Relaxed point defects in Ga7AlP8 (F-43m)

Each is one defect in a periodic cell, named by the atoms that it adds and removes. Nearby atoms may have rearranged, and its site needn't be the most stable one. Unless it was free, the lattice is the bulk crystal's, which may come from another functional.

Si in place of one P atom (Al8Ga56P63Si, charge -1), relaxed in r2SCAN:
128
Lattice="-10.912 0 10.912 0 10.912 10.912 -10.912 10.912 0" pbc="T T T"
Ga 0 0 0.001
P -1.363 1.364 1.366
P -4.095 4.09 1.365
P -6.821 6.817 1.365
P -9.548 9.548 1.366
Ga -2.721 5.451 2.731
Ga -10.916 8.185 2.732
Ga -5.458 8.19 2.731
Ga -13.638 10.905 2.731
P -4.091 1.362 4.093
P -6.816 4.094 4.094
P -1.364 4.09 4.093
P -9.547 6.819 4.091
P -4.091 6.819 4.091
P -12.273 9.549 4.101
P -6.82 9.548 4.093
P -9.549 12.276 4.091
Al -5.453 5.461 5.458
Ga -13.639 8.183 5.472
Ga -8.182 8.19 5.455
Al -10.912 10.918 5.469
Ga -13.632 13.64 5.457
Ga -8.184 13.639 5.456
P -6.82 1.363 6.82
P -9.548 4.09 6.818
P -4.095 4.093 6.817
P -12.262 6.807 6.81
P -6.821 6.819 6.82
P -1.363 6.818 6.819
P -9.54 9.538 6.804
P -4.094 9.549 6.819
P -15.013 9.561 6.811
P -12.289 12.284 6.812
P -6.821 12.274 6.822
P -9.55 15.003 6.82
Ga -10.915 2.73 8.186
Ga -8.18 5.45 8.191
Ga -13.639 5.469 8.186
Ga -16.353 8.185 8.186
Ga -10.918 8.193 8.19
Ga -5.46 8.185 8.187
Ga -13.628 10.9 8.198
Ga -8.199 10.908 8.182
Ga -2.729 10.913 8.183
Ga -16.369 13.641 8.191
Ga -10.912 13.625 8.183
Ga -13.638 16.36 8.186
P -9.547 1.364 9.548
P -6.82 4.09 9.549
P -9.535 6.809 9.531
P -4.093 6.818 9.549
Si -12.275 9.54 9.549
P -6.823 9.549 9.549
P -1.365 9.547 9.548
P -15.013 12.288 9.535
P -4.093 12.278 9.546
P -6.821 15.002 9.548
P -9.545 17.731 9.546
P -12.274 4.096 9.551
P -15.014 6.809 9.562
P -17.726 9.549 9.552
P -9.538 12.283 9.558
P -12.274 14.999 9.55
Ga -13.638 2.73 10.91
Ga -8.185 2.731 10.917
Al -10.915 5.479 10.908
Ga -19.093 8.185 10.91
Ga -13.634 8.195 10.906
Ga -8.2 8.183 10.91
Ga -2.73 8.183 10.914
Al -16.354 10.917 10.91
Ga -10.925 10.902 10.9
Al -5.461 10.915 10.909
Ga -13.641 13.626 10.913
Ga -8.185 13.64 10.905
Ga -16.372 16.366 10.917
Al -10.915 16.369 10.909
Ga -5.46 16.363 10.904
P -9.556 4.1 12.267
P -12.294 6.808 12.287
P -6.825 6.822 12.275
P -15.022 9.538 12.285
P -4.097 9.55 12.273
P -9.541 9.561 12.283
P -17.732 12.275 12.274
P -12.266 12.285 12.287
P -6.822 12.275 12.276
P -15.006 15.002 12.277
P -9.552 15.005 12.271
P -12.278 17.73 12.278
Ga -10.907 2.732 13.639
Ga -8.187 5.453 13.639
Ga -10.916 8.185 13.623
Ga -19.094 10.915 13.642
Ga -13.641 10.907 13.624
Ga -8.182 10.901 13.641
Ga -16.371 13.639 13.642
Ga -10.919 13.642 13.64
Ga -5.456 13.635 13.64
Ga -13.645 16.365 13.644
Ga -8.187 16.364 13.637
Ga -16.369 19.092 13.641
P -9.551 6.825 14.999
P -12.276 9.549 15.003
P -6.82 9.547 15.004
P -15.001 12.274 15.001
P -9.546 12.277 15.001
P -17.731 15.007 15.008
P -12.277 15.002 15.004
P -15.002 17.735 15.007
Ga -10.908 5.454 16.364
Ga -13.638 8.184 16.365
Ga -16.37 10.916 16.365
Al -10.914 10.916 16.362
Ga -13.645 13.642 16.368
Ga -8.183 13.637 16.367
Al -16.369 16.374 16.369
Ga -10.919 16.363 16.364
Ga -19.095 19.093 16.366
Ga -16.37 21.814 16.366
P -9.551 9.55 17.726
P -12.278 12.277 17.731
P -15.004 15.01 17.732
P -17.73 17.736 17.735
Ga -16.368 13.643 19.091
Ga -19.092 16.365 19.092
Ga -21.821 19.095 19.094
Ga -19.093 21.818 19.097

Si in place of one P atom (Al8Ga56P63Si, charge +1, atomic moments summing to 1.2 μB), relaxed in r2SCAN:
128
Lattice="-10.912 0 10.912 0 10.912 10.912 -10.912 10.912 0" pbc="T T T"
P -1.364 1.364 1.365
P -4.086 4.098 1.36
P -6.824 6.825 1.364
P -9.549 9.549 1.366
Ga -5.457 2.732 2.728
Ga -2.729 5.447 2.742
Ga -5.464 8.173 2.74
Ga -8.186 10.913 2.727
P -4.098 1.366 4.086
P -6.822 4.095 4.097
P -1.364 4.089 4.096
P -9.55 6.821 4.089
P -4.089 6.825 4.094
P -12.276 9.551 4.092
P -6.822 9.555 4.094
P -9.548 12.282 4.088
Ga -8.175 8.169 5.448
Al -10.917 10.919 5.449
Ga -8.189 2.728 5.461
Ga -2.739 2.729 5.451
Al -5.456 5.46 5.457
Ga -2.726 8.184 5.461
Ga -5.453 10.909 5.459
Ga -8.183 13.636 5.454
Ga -10.915 16.361 5.462
P -6.827 1.365 6.82
P -9.555 4.098 6.829
P -4.099 4.097 6.817
P -12.283 6.827 6.819
P -6.821 6.821 6.824
P -1.365 6.82 6.823
P -4.093 9.549 6.822
P -15.029 9.552 6.798
P -9.534 9.557 6.799
P -12.289 12.282 6.807
P -6.814 12.283 6.82
P -9.55 14.995 6.823
Ga -10.918 2.725 8.191
Ga -5.46 2.726 8.178
Ga -13.64 5.454 8.192
Ga -8.177 5.451 8.186
Ga -10.869 8.171 8.159
Ga -5.454 8.183 8.188
Ga 0.001 8.184 8.183
Ga -13.664 10.892 8.155
Ga -8.173 10.906 8.182
Ga -2.727 10.909 8.186
Ga -10.923 13.627 8.186
Ga -13.642 16.362 8.184
Ga -8.191 16.365 8.185
P -9.55 1.366 9.549
P -6.819 4.09 9.549
P -15.012 6.825 9.549
P -4.092 6.82 9.548
P -1.365 9.547 9.55
Si -12.29 9.563 9.539
P -15.012 12.279 9.537
P -9.539 12.275 9.547
P -4.089 12.276 9.547
P -12.274 15.006 9.548
P -6.823 15.002 9.544
P -9.548 17.734 9.547
P -12.276 4.098 9.553
P -9.538 6.824 9.553
P -17.732 9.55 9.551
P -6.816 9.551 9.55
Ga -8.19 2.729 10.913
Al -10.916 5.463 10.913
Ga -8.17 8.181 10.918
Ga -2.73 8.182 10.915
Al -16.373 10.918 10.909
Ga -10.872 10.886 10.947
Al -5.453 10.914 10.912
Ga -13.637 13.627 10.9
Ga -8.179 13.639 10.928
Ga -2.725 13.634 10.91
Ga -16.364 16.361 10.91
Al -10.915 16.373 10.909
Ga -5.465 16.36 10.922
Ga -8.188 19.098 10.909
Ga -10.913 21.821 10.912
Ga -13.66 8.171 10.953
P -9.552 4.099 12.274
P -12.277 6.818 12.292
P -6.811 6.813 12.279
P -9.525 9.543 12.299
P -15.026 9.555 12.291
P -4.096 9.55 12.274
P -17.737 12.282 12.277
P -12.277 12.269 12.279
P -6.819 12.275 12.281
P -15 14.996 12.273
P -9.554 15.008 12.274
P -12.277 17.733 12.277
Ga -10.912 2.729 13.636
Ga -2.73 10.908 13.637
Ga -16.37 13.637 13.641
Ga -10.903 13.634 13.644
Ga -19.095 16.362 13.641
Ga -13.639 16.364 13.635
Ga -8.183 16.36 13.642
Ga -16.367 19.096 13.641
Ga -10.916 19.097 13.639
Ga -10.909 8.178 13.654
Ga -13.644 10.903 13.651
Ga -8.173 10.907 13.655
P -9.545 6.812 15.012
P -12.274 9.549 15.009
P -6.82 9.551 15.006
P -15.004 12.284 15.01
P -9.546 12.275 15.006
P -17.73 15.004 15.007
P -12.278 15.003 15.003
P -15.002 17.729 14.997
Ga -8.186 8.183 16.37
Al -10.914 10.914 16.373
Ga -5.469 10.91 16.358
Ga -13.639 13.641 16.377
Al -16.369 16.373 16.366
Ga -10.908 16.362 16.366
Ga -13.647 19.099 16.36
P -9.55 9.551 17.729
P -12.277 12.278 17.736
P -15.005 15.012 17.73
P -17.74 17.728 17.732
Ga -16.359 13.64 19.098
Ga -16.378 19.096 19.092
Ga -19.101 21.818 19.098

Si in place of one P atom (Al8Ga56P63Si, atomic moments summing to 0.6 μB), relaxed in r2SCAN:
128
Lattice="-10.912 0 10.912 0 10.912 10.912 -10.912 10.912 0" pbc="T T T"
P -1.365 1.363 1.366
P -4.092 4.094 1.361
P -6.819 6.824 1.358
P -9.551 9.549 1.365
Ga -5.455 2.724 2.729
Ga -2.726 5.444 2.735
Ga -8.183 5.457 2.73
Ga -5.455 8.176 2.727
Ga -10.91 13.637 2.729
P -4.094 1.363 4.092
P -6.822 4.094 4.093
P -1.364 4.09 4.092
P -9.556 6.823 4.093
P -4.09 6.821 4.091
P -12.276 9.551 4.099
P -6.822 9.554 4.091
P -9.547 12.275 4.092
Ga -8.184 2.724 5.46
Ga -2.731 2.732 5.453
Al -5.461 5.461 5.454
Ga -8.187 8.176 5.457
Ga -2.726 8.183 5.455
Al -10.921 10.921 5.464
Ga -5.456 10.911 5.458
Ga -8.184 13.637 5.457
Ga -10.912 16.364 5.455
P -6.821 1.362 6.82
P -9.554 4.094 6.822
P -4.1 4.101 6.813
P -12.278 6.811 6.813
P -6.824 6.822 6.824
P -1.364 6.82 6.819
P -9.556 9.548 6.82
P -4.093 9.548 6.82
P -15.012 9.556 6.812
P -12.292 12.293 6.808
P -6.824 12.273 6.823
P -9.549 15.004 6.821
Ga -5.461 2.733 8.182
Ga -8.178 5.443 8.187
Ga -10.915 8.148 8.19
Ga -16.364 8.185 8.181
Ga -5.457 8.184 8.187
Ga -13.64 10.908 8.186
Ga -8.193 10.905 8.191
Ga -2.728 10.911 8.184
Ga -10.917 13.63 8.184
Ga -5.458 13.637 8.184
Ga -13.641 16.363 8.183
Ga -8.183 16.366 8.183
P -9.55 1.362 9.548
P -15.014 6.808 9.548
P -9.534 6.805 9.546
P -4.092 6.82 9.548
P -17.73 9.55 9.549
P -1.366 9.546 9.548
Si -12.278 9.569 9.549
P -15.017 12.297 9.535
P -4.093 12.275 9.547
P -12.276 15.007 9.549
P -6.824 15 9.549
P -9.548 17.732 9.546
P -12.276 4.094 9.551
P -6.822 4.09 9.552
P -6.819 9.549 9.551
P -9.536 12.292 9.557
Al -10.911 5.456 10.915
Ga -5.458 5.454 10.913
Ga -13.634 8.148 10.908
Ga -8.191 8.185 10.915
Al -16.36 10.917 10.901
Ga -10.916 10.902 10.906
Al -5.459 10.915 10.913
Ga -0.003 10.909 10.912
Ga -19.097 13.635 10.915
Ga -13.639 13.631 10.911
Ga -8.185 13.641 10.917
Ga -2.727 13.635 10.91
Al -10.915 16.371 10.911
Ga -5.462 16.357 10.905
Ga -13.642 19.094 10.916
P -9.548 4.089 12.275
P -12.281 6.804 12.29
P -6.823 6.819 12.276
P -15.006 9.547 12.271
P -4.097 9.549 12.275
P -9.541 9.559 12.286
P -17.729 12.274 12.275
P -12.266 12.29 12.287
P -6.82 12.279 12.281
P -15.007 15.003 12.276
P -9.548 15.016 12.279
P -12.279 17.731 12.279
Ga -10.912 8.183 13.634
Ga -5.46 8.182 13.641
Ga -19.098 10.914 13.637
Ga -13.634 10.906 13.631
Ga -8.184 10.903 13.641
Ga -16.37 13.637 13.642
Ga -10.91 13.641 13.64
Ga -19.097 16.362 13.642
Ga -13.642 16.363 13.642
Ga -10.92 19.099 13.642
Ga -13.641 21.817 13.642
P -9.548 6.82 15.004
P -12.275 9.548 15.005
P -6.822 9.554 15.003
P -15.004 12.273 15.002
P -9.544 12.281 15.005
P -17.731 15.003 15.007
P -12.274 15.002 15.002
P -15.006 17.731 14.999
Ga -8.184 8.183 16.366
Al -10.913 10.915 16.363
Ga -13.641 13.637 16.366
Al -16.37 16.371 16.367
Ga -10.921 16.359 16.366
Ga -13.645 19.095 16.372
Ga -16.369 21.81 16.368
P -9.552 9.55 17.726
P -12.278 12.275 17.73
P -15.011 14.998 17.725
P -17.735 17.732 17.731
Ga -10.91 8.183 19.093
Ga -10.917 13.635 19.098
Ga -13.645 16.358 19.092
Ga -19.098 21.817 19.096
Ga -19.098 19.098 21.819

Zn in place of one Ga atom (Al4Ga27P32Zn, charge -1), relaxed in r2SCAN:
64
Lattice="0 10.912 0 -10.912 0 0 0 0 10.912" pbc="T T T"
Ga -0.018 0.014 0.007
Ga -2.715 2.706 0.003
Ga -8.197 2.752 0.013
Al -10.898 5.439 0.016
Ga -5.453 5.453 0.001
Al -5.461 10.909 0.004
P -6.823 1.365 1.362
P -1.352 1.375 1.362
P -9.556 4.085 1.37
P -4.082 4.093 1.361
P -6.817 6.821 1.365
P -1.363 6.819 1.363
P -4.088 9.547 1.362
P -9.544 9.556 1.36
Ga -8.194 0.017 2.749
Ga -2.707 0.019 2.698
Zn -10.906 2.726 2.729
Ga -5.453 2.732 2.722
Ga -8.196 5.442 2.703
Ga -2.715 5.45 2.749
Ga -10.905 8.187 2.722
Ga -5.448 8.183 2.723
P -9.554 1.363 4.091
P -4.08 1.37 4.085
P -6.823 4.091 4.089
P -1.351 4.092 4.079
P -9.546 6.816 4.09
P -4.098 6.819 4.097
P -6.81 9.548 4.086
P -1.357 9.557 4.084
Al -10.89 0.008 5.446
Ga -5.446 0.01 5.444
Ga -8.194 2.704 5.438
Ga -2.707 2.757 5.436
Ga -0.018 5.448 5.441
Ga -8.18 8.187 5.447
Ga -2.72 8.191 5.443
Al -5.461 5.45 5.456
P -6.809 1.368 6.818
P -1.357 1.37 6.809
P -9.544 4.093 6.81
P -4.09 4.093 6.819
P -6.82 6.822 6.82
P -1.359 6.827 6.818
P -9.544 9.544 6.821
P -4.086 9.553 6.813
Ga -8.181 0.007 8.179
Ga -2.72 0.011 8.175
Ga -10.905 2.731 8.179
Ga -5.448 2.731 8.183
Ga -8.186 5.455 8.183
Ga -2.72 5.457 8.179
Ga -10.904 8.183 8.183
Ga -5.45 8.189 8.178
P -4.098 1.357 9.547
P -6.817 4.089 9.545
P -1.362 4.091 9.547
P -4.091 6.818 9.547
P -6.821 9.546 9.544
P -1.36 9.549 9.54
P -9.545 1.364 9.55
P -9.556 6.814 9.552
Ga -8.186 8.182 10.91
Ga -2.721 8.186 10.908

Zn in place of one Ga atom (Al4Ga27P32Zn, charge +1), loosely relaxed in r2SCAN:
64
Lattice="0 10.912 0 -10.912 0 0 0 0 10.912" pbc="T T T"
Al -5.44 0.007 0.014
Ga -2.734 8.182 0.014
Ga -2.784 2.828 0.059
P -6.832 1.353 1.346
P -4.257 4.143 1.308
P -9.439 4.163 1.29
P -1.374 6.8 1.35
P -6.808 6.889 1.36
P -9.555 9.558 1.416
P -4.046 9.586 1.377
P -1.55 1.831 1.839
Ga -2.777 5.385 2.621
Zn -10.408 2.729 2.746
Ga -5.509 2.726 2.729
Ga -8.134 5.485 2.694
Ga -5.375 8.172 2.73
Ga -0.064 8.191 2.723
Ga -2.783 0.052 2.827
Ga -8.112 10.882 2.761
P -1.548 3.582 3.59
P -9.553 6.83 4.039
P -4.247 1.31 4.14
P -6.832 4.109 4.103
P -4.035 6.765 4.085
P -6.787 9.476 4.097
P -1.369 9.569 4.11
P -9.421 1.28 4.175
Ga -2.778 2.622 5.393
Al -5.437 5.442 5.448
Ga -2.729 8.187 5.443
Ga -8.115 2.697 5.484
Ga -10.754 5.56 5.545
Ga -8.181 8.169 5.46
Al -10.886 10.903 5.468
Ga -5.522 10.855 5.515
P -1.369 1.349 6.802
P -9.556 4.043 6.815
P -4.038 4.079 6.774
P -6.813 6.806 6.804
P -1.376 6.814 6.818
P -9.531 9.542 6.83
P -4.092 9.533 6.837
P -6.791 1.361 6.89
Ga -8.185 0.003 8.204
Ga -2.731 0.015 8.183
Ga -5.376 2.732 8.188
Ga -0.063 2.734 8.183
Ga -2.734 5.443 8.187
Ga -8.193 5.471 8.161
Ga -10.873 8.199 8.197
Ga -5.474 8.189 8.181
P -9.557 1.418 9.547
P -6.805 4.1 9.477
P -9.545 6.825 9.549
P -4.097 6.84 9.529
P -4.046 1.371 9.595
P -1.376 4.108 9.568
P -6.817 9.565 9.562
P -1.379 9.573 9.577
Ga -5.535 5.523 10.847
Ga -8.131 2.763 10.881
Al -10.895 5.46 10.909
Ga -8.193 8.211 10.903
Ga -10.781 10.867 10.859

Sn in place of one Ga atom (Al4Ga27P32Sn, charge -1), loosely relaxed in r2SCAN:
64
Lattice="0 10.912 0 -10.912 0 0 0 0 10.912" pbc="T T T"
Ga -8.245 2.742 0.058
Al -0.014 5.41 0.058
P -1.496 1.236 1.118
P -6.79 1.385 1.346
P -4.066 4.123 1.337
P -1.363 6.863 1.347
P -9.522 9.581 1.34
P -6.857 6.796 1.374
P -4.147 9.509 1.355
P -9.672 3.987 1.484
Ga -5.429 2.755 2.711
Ga -8.244 5.415 2.726
Ga -2.762 5.556 2.711
Ga -5.49 8.145 2.745
Ga -10.893 8.214 2.708
Ga -8.077 10.881 2.706
Ga -2.755 10.894 2.669
Sn -0.331 2.364 3.105
P -4.051 1.401 4.067
P -6.79 4.123 4.079
P -9.533 6.86 4.088
P -4.104 6.855 4.105
P -6.778 9.538 4.097
P -1.341 9.59 4.055
P -1.5 4.351 4.23
P -9.247 1.212 4.255
Al -10.884 0.022 5.445
Ga -5.428 0.038 5.428
Ga -2.695 8.215 5.427
Ga -8.076 2.763 5.494
Ga -2.758 2.803 5.485
Al -5.457 5.486 5.467
Ga -10.891 5.553 5.491
Ga -8.176 8.219 5.468
P -6.777 1.374 6.839
P -1.344 1.411 6.786
P -9.518 4.126 6.801
P -6.821 6.845 6.829
P -1.363 6.86 6.835
P -9.567 9.536 6.847
P -4.066 9.579 6.794
P -4.15 4.115 6.87
Ga -8.177 0.007 8.161
Ga -2.698 0.034 8.157
Ga -5.492 2.727 8.236
Ga -10.894 2.758 8.161
Ga -8.177 5.48 8.207
Ga -2.742 5.486 8.169
Ga -10.911 8.155 8.218
Ga -5.437 8.217 8.162
P -9.535 1.383 9.521
P -4.107 1.359 9.519
P -1.361 4.118 9.517
P -4.106 6.835 9.543
P -1.364 9.539 9.51
P -6.822 9.553 9.532
P -6.859 4.094 9.59
P -9.561 6.788 9.594
Ga -2.76 2.748 10.817
Ga -10.895 10.884 10.818
Ga -5.475 5.473 10.908
Ga -8.176 8.178 10.901
Ga -2.742 8.209 10.889
Al -5.455 10.91 10.894

Sn in place of one Ga atom (Al8Ga55P64Sn, charge +1), relaxed in r2SCAN:
128
Lattice="-10.912 0 10.912 0 10.912 10.912 -10.912 10.912 0" pbc="T T T"
P -1.446 1.286 1.284
P -4.103 4.091 1.363
P -6.824 6.817 1.37
P -9.55 9.541 1.366
Sn -10.912 13.63 2.728
P -4.098 1.363 4.091
P -6.819 4.093 4.096
P -9.547 6.818 4.093
P -4.095 6.827 4.093
P -12.273 9.545 4.095
P -6.809 9.536 4.099
P -1.437 4.165 4.166
P -9.463 12.2 4.173
Al -5.461 5.46 5.454
Ga -8.185 8.175 5.459
Al -10.931 10.881 5.493
Ga -13.677 13.619 5.494
P -6.822 1.367 6.818
P -9.551 4.089 6.82
P -4.105 4.099 6.827
P -12.272 6.818 6.817
P -6.821 6.818 6.824
P -1.367 6.824 6.827
P -15.005 9.547 6.821
P -9.544 9.538 6.829
P -4.09 9.546 6.819
P -12.277 12.276 6.827
P -6.81 12.268 6.832
P -9.548 15.003 6.829
Ga -8.186 5.451 8.179
Ga -16.371 8.184 8.187
Ga -10.915 8.181 8.186
Ga -5.457 8.184 8.185
Ga -13.645 10.906 8.191
Ga -8.184 10.906 8.193
Ga -16.367 13.634 8.185
Ga -10.914 13.638 8.196
Ga -13.639 16.362 8.19
Ga -8.18 16.372 8.194
P -9.547 1.361 9.538
P -12.278 4.096 9.542
P -6.813 4.094 9.543
P -15.006 6.818 9.549
P -9.541 6.825 9.542
P -4.093 6.818 9.547
P -1.368 9.537 9.54
P -12.272 9.55 9.55
P -14.999 12.281 9.548
P -9.547 12.274 9.549
P -4.097 12.271 9.538
P -9.55 17.732 9.55
P -17.732 9.548 9.554
P -6.818 9.546 9.553
P -12.274 15.004 9.552
P -6.823 14.998 9.551
Al -10.938 5.494 10.88
Ga -13.648 8.193 10.906
Ga -8.185 8.188 10.914
Al -16.361 10.913 10.905
Ga -10.912 10.914 10.917
Al -5.463 10.918 10.912
Ga -19.064 13.615 10.88
Ga -13.636 13.64 10.916
Ga -8.189 13.639 10.918
Ga -16.362 16.365 10.914
Al -10.913 16.37 10.915
Ga -5.466 16.372 10.908
Ga -13.641 19.088 10.914
Ga -8.18 19.088 10.909
P -9.479 4.168 12.201
P -12.282 6.829 12.276
P -6.815 6.823 12.274
P -9.55 9.547 12.278
P -4.108 9.538 12.266
P -15.007 9.552 12.276
P -17.727 12.273 12.278
P -12.276 12.275 12.278
P -6.823 12.275 12.278
P -15.005 15.001 12.278
P -9.554 15.005 12.274
P -12.278 17.731 12.278
Ga -13.673 5.487 13.615
Ga -16.365 8.182 13.634
Ga -10.915 8.191 13.642
Ga -19.059 10.872 13.62
Ga -13.637 10.91 13.64
Ga -8.188 10.913 13.641
Ga -16.362 13.638 13.643
Ga -10.911 13.639 13.64
Ga -5.469 13.639 13.642
Ga -13.637 16.363 13.64
Ga -8.188 16.359 13.641
Ga -16.368 19.093 13.645
Ga -10.914 19.085 13.643
Ga -19.064 16.398 13.668
Ga -13.679 21.781 13.66
P -9.545 6.831 15.007
P -12.274 9.55 15.007
P -6.82 9.551 15.001
P -15.002 12.275 15.004
P -9.547 12.278 15.002
P -17.722 15.006 15.011
P -12.275 15.001 15.004
P -14.998 17.732 14.999
Ga -13.636 8.187 16.365
Ga -16.361 10.911 16.367
Al -10.912 10.92 16.365
Ga -13.638 13.639 16.367
Ga -8.187 13.64 16.364
Ga -19.056 13.664 16.408
Ga -21.798 16.4 16.401
Al -16.36 16.381 16.373
Ga -10.912 16.363 16.365
Ga -19.089 19.106 16.377
Ga -13.643 19.09 16.372
Ga -16.374 21.819 16.374
P -9.554 9.552 17.728
P -12.278 12.275 17.732
P -15.006 15.003 17.727
P -17.735 17.73 17.736
Ga -13.638 10.911 19.09
Ga -16.366 13.646 19.096
Ga -10.916 13.639 19.09
Ga -13.647 16.372 19.087
Ga -21.817 19.094 19.094
Ga -19.088 21.814 19.088
Ga -13.676 13.665 21.787
Ga -21.802 21.788 21.788

Sn in place of one Ga atom (Al8Ga55P64Sn, atomic moments summing to 0.4 μB), relaxed in r2SCAN:
128
Lattice="-10.912 0 10.912 0 10.912 10.912 -10.912 10.912 0" pbc="T T T"
Ga -5.457 5.456 0.001
P -1.438 1.279 1.297
P -4.097 4.088 1.37
P -6.817 6.82 1.367
P -9.548 9.535 1.364
Ga -2.766 5.486 2.73
P -4.1 1.357 4.098
P -6.82 4.094 4.095
P -9.546 6.816 4.094
P -4.109 6.836 4.097
P -12.276 9.537 4.097
P -6.817 9.543 4.095
P -1.504 4.187 4.235
P -9.471 12.181 4.174
Ga -8.18 2.724 5.456
Al -5.461 5.46 5.458
Ga -8.184 8.18 5.459
Al -10.929 10.888 5.48
Ga -5.455 10.912 5.457
Ga -13.695 13.624 5.512
Ga -10.913 16.398 5.497
P -6.819 1.362 6.823
P -9.549 4.088 6.816
P -4.115 4.098 6.837
P -12.277 6.819 6.823
P -6.824 6.818 6.825
P -1.371 6.835 6.837
P -15.005 9.546 6.821
P -9.546 9.543 6.823
P -4.092 9.55 6.821
P -12.284 12.27 6.828
P -6.813 12.272 6.831
P -9.553 14.999 6.826
Ga -5.457 2.733 8.187
Ga -8.188 5.451 8.185
Ga -16.369 8.184 8.184
Ga -10.912 8.191 8.184
Ga -5.457 8.182 8.185
Ga -13.646 10.908 8.193
Ga -8.184 10.907 8.189
Ga -2.728 10.912 8.186
Ga -10.919 13.635 8.192
Ga -13.644 16.365 8.188
Ga -8.185 16.368 8.187
P -9.542 1.356 9.539
P -12.272 4.091 9.547
P -6.804 4.093 9.534
P -15.007 6.817 9.548
P -9.545 6.838 9.533
P -17.731 9.544 9.55
P -1.366 9.542 9.547
P -4.101 12.274 9.544
P -6.818 15.003 9.548
P -9.55 17.733 9.545
P -4.099 6.816 9.552
P -12.279 9.545 9.553
P -6.82 9.544 9.552
P -15.008 12.274 9.55
P -9.548 12.273 9.55
P -12.277 15.006 9.551
Al -10.91 5.489 10.872
Ga -13.64 8.178 10.912
Ga -8.189 8.188 10.916
Ga -2.732 8.179 10.912
Al -16.361 10.907 10.907
Ga -10.916 10.913 10.914
Al -5.462 10.914 10.913
Ga -19.046 13.622 10.861
Ga -13.64 13.635 10.909
Ga -8.186 13.642 10.913
Ga -16.369 16.362 10.918
Al -10.912 16.371 10.91
Ga -8.18 19.088 10.908
P -9.411 4.192 12.131
P -12.273 6.809 12.279
P -6.807 6.835 12.273
P -15 9.545 12.271
P -4.101 9.543 12.27
P -9.552 9.551 12.28
P -17.724 12.27 12.269
P -12.279 12.275 12.279
P -6.824 12.275 12.276
P -15.001 14.999 12.277
P -9.551 15.006 12.274
P -12.279 17.728 12.274
Ga -16.366 8.193 13.639
Ga -10.915 8.182 13.642
Ga -5.456 8.188 13.642
Ga -19.072 10.885 13.622
Ga -13.641 10.907 13.64
Ga -8.186 10.913 13.644
Ga -16.365 13.636 13.638
Ga -10.912 13.64 13.64
Ga -5.464 13.635 13.646
Ga -19.059 16.395 13.641
Ga -13.642 16.368 13.642
Ga -8.183 16.365 13.638
Ga -10.915 19.084 13.642
Sn -10.912 2.787 13.654
Ga -13.665 21.791 13.658
P -9.552 6.808 15.002
P -12.275 9.548 15.007
P -6.825 9.544 15.007
P -15.003 12.274 15.005
P -9.55 12.276 15.006
P -17.729 15.002 15.004
P -12.278 15.003 15.005
P -15.009 17.729 15.005
Ga -13.641 8.187 16.367
Al -10.913 10.914 16.367
Ga -19.072 13.649 16.392
Ga -13.641 13.639 16.37
Al -16.371 16.371 16.371
Ga -10.915 16.367 16.369
Ga -19.098 19.091 16.369
Ga -13.644 19.088 16.37
Ga -16.377 21.818 16.373
P -9.549 9.546 17.724
P -12.278 12.274 17.732
P -15.006 15.007 17.729
P -17.735 17.73 17.735
Ga -10.912 8.191 19.096
Ga -16.365 13.642 19.095
Ga -10.911 13.636 19.093
Ga -13.641 16.367 19.095
Ga -19.09 21.812 19.087
Ga -13.66 13.65 21.803
Ga -21.808 21.799 21.804

Sn in place of one Ga atom (Al4Ga27P32Sn, charge +1), relaxed in HSE06:
64
Lattice="0 10.912 0 -10.912 0 0 0 0 10.912" pbc="T T T"
P -1.43 1.298 1.298
P -9.47 4.169 1.285
P -6.812 1.365 1.36
P -4.092 4.094 1.36
P -6.805 6.833 1.354
P -1.361 6.826 1.361
P -9.543 9.545 1.36
P -4.093 9.543 1.357
Sn -10.902 2.735 2.719
Ga -5.452 2.731 2.723
Ga -8.144 5.494 2.743
Ga -2.757 5.491 2.708
Ga -10.908 8.187 2.723
Ga -5.448 8.186 2.726
Ga -8.151 10.885 2.707
Ga -2.754 10.883 2.75
P -4.098 1.363 4.091
P -6.812 4.093 4.089
P -9.545 6.826 4.088
P -4.104 6.823 4.099
P -6.809 9.541 4.092
P -1.364 9.54 4.091
P -9.489 1.292 4.162
P -1.431 4.156 4.156
Ga -8.152 2.747 5.481
Ga -2.756 2.704 5.484
Ga -10.889 5.487 5.482
Al -5.458 5.456 5.461
Ga -8.177 8.186 5.454
Ga -2.732 8.182 5.457
Ga -5.456 10.909 5.457
Al -0.026 10.879 5.488
P -6.809 1.363 6.825
P -1.365 1.362 6.826
P -9.543 4.095 6.821
P -4.094 4.097 6.823
P -6.815 6.824 6.816
P -1.363 6.828 6.824
P -9.54 9.543 6.822
P -4.091 9.549 6.817
Ga -8.178 0 8.179
Ga -10.908 2.73 8.178
Ga -5.448 2.728 8.18
Ga -8.177 5.464 8.179
Ga -2.725 5.461 8.18
Ga -10.907 8.187 8.18
Ga -5.451 8.186 8.182
Ga -2.733 10.908 8.185
P -9.545 1.367 9.541
P -4.104 1.355 9.543
P -6.805 4.101 9.533
P -1.359 4.093 9.54
P -9.542 6.828 9.537
P -4.088 6.82 9.545
P -1.363 9.542 9.538
P -6.818 9.551 9.542
Ga -8.144 2.712 10.872
Ga -2.757 2.747 10.874
Ga -5.45 5.462 10.905
Al -0.018 5.49 10.877
Ga -8.177 8.186 10.902
Ga -2.727 8.185 10.904
Ga -10.889 10.885 10.879
Al -5.457 10.904 10.91
